Relaxed structures: Immm Sr2PdO3(001) on P42/mnm TiO2(110)

4 cells of Sr2PdO3(001) on 3 of TiO2(110), with [100] along [1-11]; the film is strained by +1.9% and +0.5% in the plane and −0.3% along its normal. The learned potential PET-MAD placed the film on the substrate, for up to three pairs of terminations. DFT then relaxed up to 6 Å on each side of the interface, with the rest of the substrate held and the rest of the film rigid, and the same atoms of each slab alone.

The interface (120 O, 16 Pd, 32 Sr and 36 Ti atoms), relaxed in r2SCAN+rVV10:
204
Lattice="2.9574 6.4877 0 -5.9148 6.4877 0 0 0 57.6" pbc="T T F"
O -5.905 6.484 6.755
O -2.947 6.484 6.755
O 0.01 6.484 6.755
Ti -4.418 6.491 7.817
Ti -1.461 6.491 7.817
Ti 1.497 6.491 7.817
O -1.474 2.026 7.883
O -1.473 4.46 7.889
O 1.485 4.46 7.889
O -4.431 8.514 7.883
O -1.474 8.514 7.883
O -1.473 10.948 7.889
Ti -2.954 3.245 8.211
Ti 0.004 3.245 8.211
Ti -2.954 9.732 8.211
O 0 0.003 9.294
O -2.957 6.491 9.294
O 0 6.491 9.294
O 0 3.242 10.008
O -2.957 9.73 10.008
O 0 9.73 10.008
Ti -5.903 6.487 11.146
Ti -2.946 6.487 11.146
Ti 0.012 6.487 11.146
O -4.437 5.187 11.254
O -1.48 5.187 11.254
O 1.478 5.187 11.254
O -4.437 7.786 11.255
O -1.479 7.786 11.255
O 1.478 7.786 11.255
Ti -1.479 3.243 11.366
Ti 1.478 3.243 11.366
Ti -1.479 9.731 11.366
O -2.957 3.244 12.542
O 0 3.244 12.542
O -2.957 9.732 12.542
O 0 0 13.246
O -2.957 6.488 13.246
O 0 6.488 13.246
O -1.479 1.974 14.516
Ti -2.957 3.244 14.516
Ti 0 3.244 14.516
O -1.479 4.514 14.516
O 1.479 4.514 14.516
Ti -4.436 6.488 14.516
Ti -1.479 6.488 14.516
Ti 1.479 6.488 14.516
O -4.436 8.462 14.516
O -1.479 8.462 14.516
Ti -2.957 9.732 14.516
O -1.479 11.001 14.516
O 0 0 15.786
O -2.957 6.488 15.786
O 0 6.488 15.786
O -2.957 3.244 16.49
O 0 3.244 16.49
O -2.957 9.732 16.49
Ti 0 0 17.76
Ti -1.479 3.244 17.76
Ti 1.479 3.244 17.76
O -4.436 5.218 17.76
O -1.479 5.218 17.76
O 1.479 5.218 17.76
Ti -2.957 6.488 17.76
Ti 0 6.488 17.76
O -4.436 7.758 17.76
O -1.479 7.758 17.76
O 1.479 7.758 17.76
Ti -1.479 9.732 17.76
O -2.957 3.244 19.029
O 0 3.244 19.029
O -2.957 9.732 19.029
O 0 0 19.734
O -2.957 6.488 19.734
O 0 6.488 19.734
Ti -4.428 6.487 20.913
Ti 1.467 6.486 20.923
O -1.484 1.951 21.013
O -1.482 4.534 21.016
O 1.474 4.533 21.018
Ti -1.476 6.489 20.951
O -4.434 8.443 21.017
O -1.475 8.442 21.014
Ti -2.952 9.732 21.043
O -1.474 11.024 21.016
Ti -2.954 3.245 21.111
Ti -0.005 3.241 21.058
O -2.949 6.495 22.318
O -0.008 6.486 22.334
O 2.956 6.488 22.271
O -2.952 3.237 23.008
O -0.038 3.236 22.967
O -2.928 9.733 22.957
Ti -2.96 12.963 24.047
Ti -0.002 6.445 24.142
Ti -2.955 6.532 24.117
Ti -4.434 9.716 24.292
Ti -1.47 3.208 24.446
O 1.498 5.25 24.386
O -4.461 7.713 24.382
Ti -1.499 9.769 24.413
O -4.44 5.281 24.454
O -1.505 5.265 24.508
O -1.463 7.709 24.504
O 1.49 7.688 24.489
O 0.051 3.264 25.478
O -3 9.708 25.471
O -0.018 9.739 25.553
O 0.296 5.906 27.639
Sr 1.44 3.495 27.722
Sr -2.339 4.911 27.72
O -3.419 7.444 27.665
Sr -0.882 8.277 27.7
Sr -0.06 0.276 27.84
O -1.228 2.562 27.807
O -1.931 10.811 27.781
O -1.68 6.413 29.633
O 0.734 1.977 29.671
O 2.204 5.266 29.703
Pd 0.268 5.888 29.669
Pd -3.406 7.46 29.68
O -0.192 9.711 29.676
Pd -1.94 10.754 29.745
Pd -1.212 2.598 29.758
Sr -0.054 0.255 31.589
Sr 1.415 3.499 31.563
Sr -2.343 4.975 31.573
Sr -0.883 8.22 31.571
O 0.251 5.862 31.735
O -3.407 7.475 31.746
O -1.196 2.619 31.804
O -1.95 10.716 31.795
O -0.097 0.181 34.026
O 1.382 3.425 34.026
O -2.315 5.047 34.026
O -0.836 8.291 34.026
Sr -1.207 2.613 34.2
Sr 0.272 5.856 34.2
Sr -3.425 7.478 34.2
Sr -1.946 10.722 34.2
Pd -0.096 0.188 36.069
Pd 1.383 3.432 36.069
O -0.472 4.231 36.077
Pd -2.314 5.054 36.069
O -4.169 5.853 36.077
O 1.007 7.475 36.077
Pd -0.835 8.297 36.069
O -2.69 9.097 36.077
Sr -1.208 2.614 37.943
Sr 0.271 5.858 37.943
Sr -3.426 7.48 37.943
Sr -1.947 10.723 37.943
O -0.097 0.183 38.115
O 1.382 3.427 38.115
O -2.315 5.049 38.115
O -0.836 8.293 38.115
O -1.206 2.614 40.396
O 0.273 5.858 40.396
O -3.424 7.48 40.396
O -1.945 10.724 40.396
Sr -0.098 0.18 40.57
Sr 1.381 3.424 40.57
Sr -2.316 5.045 40.57
Sr -0.837 8.289 40.57
O 0.637 1.798 42.446
Pd -1.205 2.621 42.439
O -3.06 3.42 42.446
O 2.116 5.042 42.446
Pd 0.274 5.865 42.439
O -1.581 6.664 42.446
Pd -3.423 7.487 42.439
Pd -1.944 10.73 42.439
Sr -0.099 0.181 44.312
Sr 1.38 3.425 44.312
Sr -2.317 5.047 44.312
Sr -0.838 8.291 44.312
O -1.206 2.616 44.485
O 0.273 5.86 44.485
O -3.424 7.481 44.485
O -1.945 10.725 44.485
O -0.091 0.185 46.75
O 1.387 3.429 46.75
O -2.31 5.051 46.75
O -0.831 8.294 46.75
Sr -1.211 2.611 46.935
Sr 0.268 5.855 46.935
Sr -3.429 7.477 46.935
Sr -1.95 10.721 46.935
Pd -0.091 0.194 48.793
Pd 1.388 3.437 48.793
Pd -2.309 5.059 48.793
Pd -0.83 8.303 48.793
O -0.474 4.22 48.866
O -4.17 5.842 48.866
O 1.005 7.464 48.866
O -2.692 9.086 48.866
Sr -1.209 2.614 50.673
Sr 0.269 5.858 50.673
Sr -3.427 7.48 50.673
Sr -1.949 10.724 50.673
O -0.089 0.194 50.825
O 1.389 3.438 50.825
O -2.307 5.059 50.825
O -0.829 8.303 50.825

The strained slab of Immm Sr2PdO3(001) alone (48 O, 16 Pd and 32 Sr atoms), relaxed in r2SCAN+rVV10:
96
Lattice="2.9574 6.4877 0 -5.9148 6.4877 0 0 0 38.4" pbc="T T F"
O -1.214 2.605 7.619
O 0.267 5.849 7.619
O -3.429 7.47 7.619
O -1.95 10.713 7.619
Sr -0.063 0.259 7.792
Sr 1.419 3.503 7.792
Sr -2.365 4.952 7.795
Sr -0.885 8.195 7.795
O 0.72 1.983 9.612
O 2.199 5.227 9.613
O -1.665 6.471 9.619
O -0.187 9.715 9.621
Pd -1.212 2.603 9.655
Pd 0.267 5.847 9.654
Pd -3.431 7.469 9.654
Pd -1.952 10.713 9.655
Sr -0.073 0.232 11.538
Sr 1.404 3.476 11.538
Sr -2.353 4.971 11.538
Sr -0.875 8.215 11.538
O -1.21 2.602 11.711
O 0.267 5.845 11.712
O -3.433 7.468 11.711
O -1.954 10.712 11.711
O -0.104 0.168 13.976
O 1.375 3.412 13.976
O -2.322 5.034 13.976
O -0.844 8.278 13.976
Sr -1.214 2.6 14.15
Sr 0.265 5.844 14.15
Sr -3.432 7.465 14.15
Sr -1.953 10.709 14.15
Pd -0.103 0.175 16.019
Pd 1.375 3.419 16.019
O -0.48 4.218 16.026
Pd -2.321 5.041 16.019
O -4.176 5.84 16.026
O 0.999 7.462 16.026
Pd -0.843 8.285 16.019
O -2.697 9.084 16.026
Sr -1.215 2.601 17.892
Sr 0.264 5.845 17.892
Sr -3.433 7.467 17.892
Sr -1.954 10.711 17.892
O -0.104 0.17 18.065
O 1.375 3.414 18.065
O -2.322 5.036 18.065
O -0.843 8.28 18.065
O -1.213 2.601 20.345
O 0.265 5.845 20.345
O -3.431 7.467 20.345
O -1.953 10.711 20.345
Sr -0.105 0.167 20.519
Sr 1.374 3.411 20.519
Sr -2.323 5.032 20.519
Sr -0.844 8.276 20.519
O 0.63 1.786 22.396
Pd -1.212 2.608 22.388
O -3.067 3.407 22.396
O 2.108 5.029 22.396
Pd 0.266 5.852 22.388
O -1.589 6.651 22.396
Pd -3.43 7.474 22.388
Pd -1.952 10.717 22.388
Sr -0.106 0.168 24.262
Sr 1.373 3.412 24.262
Sr -2.324 5.034 24.262
Sr -0.845 8.278 24.262
O -1.213 2.603 24.434
O 0.266 5.847 24.434
O -3.431 7.469 24.434
O -1.952 10.713 24.434
O -0.099 0.172 26.699
O 1.38 3.416 26.699
O -2.317 5.038 26.699
O -0.838 8.281 26.699
Sr -1.218 2.598 26.884
Sr 0.26 5.842 26.884
Sr -3.437 7.464 26.884
Sr -1.958 10.708 26.884
Pd -0.098 0.181 28.743
Pd 1.381 3.425 28.743
Pd -2.316 5.046 28.743
Pd -0.837 8.29 28.743
O -0.481 4.207 28.816
O -4.178 5.829 28.816
O 0.998 7.451 28.816
O -2.699 9.073 28.816
Sr -1.217 2.602 30.623
Sr 0.262 5.845 30.623
Sr -3.435 7.467 30.623
Sr -1.956 10.711 30.623
O -0.097 0.181 30.774
O 1.382 3.425 30.774
O -2.315 5.047 30.774
O -0.836 8.29 30.774
